Relaxed structures: Fm-3m Pt(111) on C2/m HgCdO2(11-1)

10 cells of Pt(111) on 3 of HgCdO2(11-1), with [2-31] along [011]; the film is strained by +3.9% and −0.8% in the plane and −1.9% along its normal. The learned potential PET-MAD placed the film on the substrate, for up to three pairs of terminations. DFT then relaxed up to 6 Å on each side of the interface, with the rest of the substrate held and the rest of the film rigid, and the same atoms of each slab alone.

The interface (Cd24Hg24O48Pt60), relaxed in r2SCAN+rVV10:
156
Lattice="3.1272 6.6349 0 -7.2888 6.6349 0 0 0 48" pbc="T T F"
O -5.101 5.25 7.052
O -1.629 5.25 7.052
O 1.843 5.25 7.052
Hg -5.25 7.175 7.424
Hg -1.778 7.175 7.424
Hg 1.694 7.175 7.424
Cd -3.352 3.952 7.551
Cd 0.12 3.952 7.551
Cd -3.696 10.587 7.551
O -1.594 2.471 7.858
O -5.411 9.106 7.858
O -1.939 9.106 7.858
O -3.344 4.143 9.824
O 0.128 4.143 9.824
O -3.689 10.778 9.824
Cd -1.611 2.713 10.22
Cd -5.427 9.348 10.22
Cd -1.955 9.348 10.22
Hg -3.518 6.043 10.294
Hg -0.046 6.043 10.294
Hg -3.863 12.678 10.294
O 0.124 1.307 10.762
O -3.693 7.942 10.762
O -0.221 7.942 10.762
O -1.609 3.066 12.496
O -5.426 9.7 12.496
O -1.954 9.7 12.496
Cd 0.129 1.651 13.059
Hg -5.252 4.968 13.059
Hg -1.779 4.968 13.059
Hg 1.692 4.968 13.059
Cd -3.688 8.286 13.059
Cd -0.216 8.286 13.059
O -5.422 6.871 13.623
O -1.95 6.871 13.623
O 1.522 6.871 13.623
O 0.136 2.072 15.328
O -3.681 8.707 15.328
O -0.209 8.707 15.328
Hg -3.507 3.974 15.892
Hg -0.035 3.974 15.892
Cd -5.415 7.292 15.892
Cd -1.943 7.292 15.892
Cd 1.529 7.292 15.892
Hg -3.852 10.609 15.892
O -3.677 5.877 16.455
O -0.205 5.877 16.455
O -4.022 12.512 16.455
O -5.408 7.713 18.161
O -1.936 7.713 18.161
O 1.536 7.713 18.161
Hg -1.762 2.981 18.724
Cd -3.671 6.298 18.724
Cd -0.198 6.298 18.724
Hg -5.579 9.616 18.724
Hg -2.107 9.616 18.724
Cd -4.015 12.933 18.724
O -1.933 4.883 19.288
O 1.539 4.883 19.288
O -2.277 11.518 19.288
O -7.136 6.72 20.994
O -3.664 6.72 20.994
O -0.192 6.72 20.994
Hg -0.017 1.987 21.557
Cd -5.398 5.305 21.557
Cd -1.926 5.305 21.557
Cd 1.546 5.305 21.557
Hg -3.834 8.622 21.557
Hg -0.362 8.622 21.557
O -3.66 3.89 22.12
O -0.188 3.89 22.12
O -4.005 10.525 22.12
O -5.369 5.716 23.823
O -1.912 5.69 23.826
O 1.547 5.684 23.816
Cd -0.186 4.231 24.347
Cd -3.985 10.935 24.345
Cd -3.645 4.263 24.354
Hg 1.377 7.545 24.441
Hg -5.534 7.592 24.43
Hg -2.094 7.573 24.409
O -2.268 9.475 24.936
O -1.933 2.797 25.009
O -5.698 9.491 24.959
O -0.183 4.646 26.546
O -3.624 4.665 26.582
O -3.939 11.445 26.559
Cd -2.265 10.017 27.149
Cd -1.925 3.296 27.218
Hg -0.411 6.504 27.191
Hg -3.828 6.559 27.222
Cd -5.634 10.132 27.174
Hg -7.22 6.666 27.385
O -3.973 8.543 27.703
O -0.009 2.081 27.766
O -0.722 8.409 27.781
Pt 0.449 2.477 29.771
Pt -0.306 5.19 29.847
Pt -1.102 7.943 29.792
Pt -3.967 8.549 29.768
Pt -4.794 11.216 29.8
Pt -2.253 3.279 29.947
Pt -3.116 5.856 29.875
Pt -5.885 6.505 29.886
Pt 1.586 7.16 29.905
Pt -1.995 10.555 29.889
Pt -1.524 6.33 32.043
Pt -5.239 9.57 31.983
Pt 0.093 0.947 32.104
Pt -0.682 3.629 32.122
Pt -3.548 4.319 32.145
Pt 1.261 5.608 32.124
Pt -4.363 6.946 32.089
Pt 0.422 8.302 32.134
Pt -2.422 8.941 32.06
Pt -3.255 11.577 32.131
Pt -1.13 2.064 34.312
Pt 0.877 4.032 34.298
Pt -1.948 4.729 34.3
Pt -4.79 5.386 34.32
Pt 2.83 6.045 34.325
Pt 0.014 6.7 34.305
Pt -2.785 7.358 34.272
Pt -5.601 8.033 34.274
Pt -0.834 9.367 34.304
Pt -3.647 9.997 34.295
Pt 0.44 2.474 36.493
Pt -2.373 3.138 36.493
Pt -0.393 5.128 36.493
Pt -3.205 5.792 36.493
Pt -6.017 6.455 36.493
Pt 1.587 7.118 36.493
Pt -1.225 7.782 36.493
Pt -4.037 8.445 36.493
Pt -2.057 10.436 36.493
Pt -4.869 11.1 36.493
Pt 0.04 0.889 38.696
Pt -0.792 3.543 38.696
Pt -3.604 4.207 38.696
Pt 1.187 5.533 38.696
Pt -1.625 6.197 38.696
Pt -4.437 6.86 38.696
Pt 0.355 8.187 38.696
Pt -2.457 8.851 38.696
Pt -5.269 9.514 38.696
Pt -3.289 11.505 38.696
Pt -1.195 1.949 40.935
Pt 0.784 3.939 40.935
Pt -2.028 4.603 40.935
Pt -4.84 5.266 40.935
Pt 2.764 5.93 40.935
Pt -0.048 6.593 40.935
Pt -2.86 7.257 40.935
Pt -5.672 7.92 40.935
Pt -0.88 9.247 40.935
Pt -3.692 9.911 40.935

The strained slab of Fm-3m Pt(111) alone (Pt60), relaxed in r2SCAN+rVV10:
60
Lattice="3.1272 6.6349 0 -7.2888 6.6349 0 0 0 25.6" pbc="T T F"
Pt 0.542 2.58 7.297
Pt -2.269 3.243 7.297
Pt -0.291 5.234 7.297
Pt -3.101 5.897 7.297
Pt -5.913 6.561 7.297
Pt 1.69 7.224 7.297
Pt -1.121 7.888 7.297
Pt -3.933 8.551 7.297
Pt -1.954 10.542 7.297
Pt -4.765 11.205 7.297
Pt 0.144 0.971 9.531
Pt -0.689 3.625 9.531
Pt -3.5 4.289 9.531
Pt 1.291 5.615 9.53
Pt -1.521 6.28 9.531
Pt -4.333 6.942 9.531
Pt 0.459 8.27 9.531
Pt -2.353 8.933 9.531
Pt -5.166 9.596 9.531
Pt -3.185 11.586 9.531
Pt -1.096 2.044 11.719
Pt 0.884 4.035 11.719
Pt -1.928 4.698 11.719
Pt -4.74 5.361 11.719
Pt 0.052 6.688 11.719
Pt -2.761 7.352 11.719
Pt -5.573 8.015 11.719
Pt -0.781 9.342 11.719
Pt -3.593 10.006 11.719
Pt -4.425 12.66 11.719
Pt 0.477 2.46 13.903
Pt -2.336 3.124 13.903
Pt -0.356 5.114 13.903
Pt -3.168 5.778 13.903
Pt -5.98 6.441 13.903
Pt 1.624 7.105 13.903
Pt -1.188 7.768 13.903
Pt -4 8.432 13.903
Pt -2.02 10.422 13.903
Pt -4.832 11.086 13.903
Pt 0.077 0.875 16.106
Pt -0.755 3.529 16.106
Pt -3.567 4.193 16.106
Pt 1.224 5.52 16.106
Pt -1.588 6.183 16.106
Pt -4.4 6.847 16.106
Pt 0.392 8.174 16.106
Pt -2.42 8.837 16.106
Pt -5.232 9.501 16.106
Pt -3.252 11.491 16.106
Pt -1.158 1.935 18.345
Pt 0.822 3.926 18.345
Pt -1.991 4.589 18.345
Pt -4.803 5.253 18.345
Pt -0.011 6.58 18.345
Pt -2.823 7.243 18.345
Pt -5.635 7.906 18.345
Pt -0.843 9.233 18.345
Pt -3.655 9.897 18.345
Pt -4.487 12.551 18.345
